Relaxed structures: Hf6IrSb2

In Hf6IrSb2, one Sb atom in 6 was replaced by In, Pb or Bi. All runs used one cell of 27 atoms, in which the atoms and the lattice relaxed.

Hf6IrSb2 (P31m), relaxed in HSE06:
{"group": "P31m", "cell": {"a": 7.786, "c": 3.62}, "sites": [["Hf", "3c", 0, 0.2485, 0.5002], ["Hf", "3c", 0, 0.5997, 0.9997], ["Ir", "1a", 0, 0, 0.0005], ["Sb", "2b", "1/3", "2/3", 0.4998]]}

In substituting for Sb in Hf6IrSb2 (P31m), 1 in 6, relaxed in r2SCAN:
{"group": "R3", "cell": {"a": 13.565, "c": 10.717}, "sites": [["Hf", "9b", 0.0655, 0.8678, 0.3335], ["Hf", "9b", 0.0683, 0.8644, 0.6677], ["Hf", "9b", 0.0685, 0.8647, 0.9987], ["Hf", "9b", 0.1666, 0.4163, 0.4996], ["Hf", "9b", 0.1672, 0.4172, 0.1676], ["Hf", "9b", 0.1676, 0.418, 0.8328], ["In", "3a", 0, 0, 0.8333], ["Ir", "9b", 0.0005, 0.3343, 0.6667], ["Sb", "3a", 0, 0, 0.1606], ["Sb", "3a", 0, 0, 0.5061], ["Sb", "9b", 0, 0.6657, 0.8334]]}

In substituting for Sb in Hf6IrSb2 (P31m), 1 in 6, relaxed in PBEsol:
{"group": "R3", "cell": {"a": 13.489, "c": 10.593}, "sites": [["Hf", "9b", 0.066, 0.8681, 0.3336], ["Hf", "9b", 0.0689, 0.8648, 0.6676], ["Hf", "9b", 0.0691, 0.8651, 0.9988], ["Hf", "9b", 0.1678, 0.4169, 0.4995], ["Hf", "9b", 0.1683, 0.4177, 0.1677], ["Hf", "9b", 0.1686, 0.4185, 0.8328], ["In", "3a", 0, 0, 0.8332], ["Ir", "9b", 0.0004, 0.3343, 0.6667], ["Sb", "3a", 0, 0, 0.1608], ["Sb", "3a", 0, 0, 0.506], ["Sb", "9b", 0.0001, 0.6658, 0.8334]]}

In substituting for Sb in Hf6IrSb2 (P31m), 1 in 6, relaxed in HSE06:
{"group": "R3", "cell": {"a": 13.592, "c": 10.705}, "sites": [["Hf", "9b", 0.0654, 0.8679, 0.3336], ["Hf", "9b", 0.0684, 0.864, 0.6676], ["Hf", "9b", 0.0688, 0.8645, 0.9986], ["Hf", "9b", 0.1658, 0.4157, 0.4995], ["Hf", "9b", 0.1668, 0.417, 0.1679], ["Hf", "9b", 0.1671, 0.4178, 0.8327], ["In", "3a", 0, 0, 0.8333], ["Ir", "9b", 0.0005, 0.3345, 0.6667], ["Sb", "3a", 0, 0, 0.1602], ["Sb", "3a", 0, 0, 0.5065], ["Sb", "9b", 0.0001, 0.6657, 0.8334]]}

Pb substituting for Sb in Hf6IrSb2 (P31m), 1 in 6, relaxed in r2SCAN:
{"group": "R3", "cell": {"a": 13.502, "c": 10.866}, "sites": [["Hf", "9b", 0.0659, 0.8669, 0.667], ["Hf", "9b", 0.0679, 0.8652, 0.9974], ["Hf", "9b", 0.0679, 0.8655, 0.3355], ["Hf", "9b", 0.1655, 0.4154, 0.8323], ["Hf", "9b", 0.1664, 0.4171, 0.1672], ["Hf", "9b", 0.1666, 0.4166, 0.5006], ["Ir", "9b", 0.0014, 0.3343, 0], ["Pb", "3a", 0, 0, 0.1666], ["Sb", "3a", 0, 0, 0.4986], ["Sb", "3a", 0, 0, 0.8348], ["Sb", "9b", 0.0001, 0.666, 0.8333]]}

Pb substituting for Sb in Hf6IrSb2 (P31m), 1 in 6, relaxed in PBEsol:
{"group": "R3", "cell": {"a": 13.424, "c": 10.744}, "sites": [["Hf", "9b", 0.0664, 0.8672, 0.3336], ["Hf", "9b", 0.0684, 0.8656, 0.0022], ["Hf", "9b", 0.0684, 0.8654, 0.6642], ["Hf", "9b", 0.1666, 0.4159, 0.4991], ["Hf", "9b", 0.1676, 0.4176, 0.8336], ["Hf", "9b", 0.1677, 0.4171, 0.1673], ["Ir", "9b", 0.001, 0.3342, 0.6667], ["Pb", "3a", 0, 0, 0.8333], ["Sb", "3a", 0, 0, 0.1652], ["Sb", "3a", 0, 0, 0.5015], ["Sb", "9b", 0.0002, 0.6661, 0.5]]}

Pb substituting for Sb in Hf6IrSb2 (P31m), 1 in 6, relaxed in HSE06:
{"group": "R3", "cell": {"a": 13.508, "c": 10.883}, "sites": [["Hf", "9b", 0.0661, 0.8668, 0.6671], ["Hf", "9b", 0.0679, 0.8652, 0.9971], ["Hf", "9b", 0.0681, 0.8658, 0.3358], ["Hf", "9b", 0.1649, 0.4151, 0.832], ["Hf", "9b", 0.1657, 0.4168, 0.1675], ["Hf", "9b", 0.166, 0.4163, 0.5006], ["Ir", "9b", 0.002, 0.3344, 0], ["Pb", "3a", 0, 0, 0.1666], ["Sb", "3a", 0, 0, 0.4989], ["Sb", "3a", 0, 0, 0.8346], ["Sb", "9b", 0.0001, 0.6658, 0.8334]]}

Bi substituting for Sb in Hf6IrSb2 (P31m), 1 in 6, relaxed in r2SCAN:
{"group": "R3", "cell": {"a": 13.508, "c": 10.87}, "sites": [["Bi", "3a", 0, 0, 0.8333], ["Hf", "9b", 0.0661, 0.8663, 0.3334], ["Hf", "9b", 0.0674, 0.8651, 0.003], ["Hf", "9b", 0.0674, 0.865, 0.6634], ["Hf", "9b", 0.1649, 0.4145, 0.4992], ["Hf", "9b", 0.1661, 0.4167, 0.834], ["Hf", "9b", 0.1665, 0.4164, 0.167], ["Ir", "9b", 0.0008, 0.3338, 0.6668], ["Sb", "3a", 0, 0, 0.1666], ["Sb", "3a", 0, 0, 0.5], ["Sb", "9b", 0.0004, 0.666, 0.5]]}

Bi substituting for Sb in Hf6IrSb2 (P31m), 1 in 6, relaxed in PBEsol:
{"group": "R3", "cell": {"a": 13.43, "c": 10.744}, "sites": [["Bi", "3a", 0, 0, 0.1667], ["Hf", "9b", 0.0666, 0.8665, 0.6667], ["Hf", "9b", 0.068, 0.8652, 0.9967], ["Hf", "9b", 0.068, 0.8652, 0.3363], ["Hf", "9b", 0.166, 0.4151, 0.8327], ["Hf", "9b", 0.1673, 0.4172, 0.1671], ["Hf", "9b", 0.1676, 0.417, 0.5004], ["Ir", "9b", 0.0005, 0.3338, 0.0001], ["Sb", "3a", 0, 0, 0.4999], ["Sb", "3a", 0, 0, 0.8334], ["Sb", "9b", 0.0004, 0.6661, 0.8333]]}

Bi substituting for Sb in Hf6IrSb2 (P31m), 1 in 6, relaxed in HSE06:
{"group": "R3", "cell": {"a": 13.515, "c": 10.88}, "sites": [["Bi", "3a", 0, 0, 0.1666], ["Hf", "9b", 0.0662, 0.8663, 0.6668], ["Hf", "9b", 0.0675, 0.8653, 0.3363], ["Hf", "9b", 0.0675, 0.8651, 0.9967], ["Hf", "9b", 0.1644, 0.4143, 0.8325], ["Hf", "9b", 0.1655, 0.4163, 0.1675], ["Hf", "9b", 0.1658, 0.4161, 0.5002], ["Ir", "9b", 0.001, 0.3339, 0.0001], ["Sb", "3a", 0, 0, 0.5], ["Sb", "3a", 0, 0, 0.8334], ["Sb", "9b", 0.0003, 0.666, 0.8333]]}
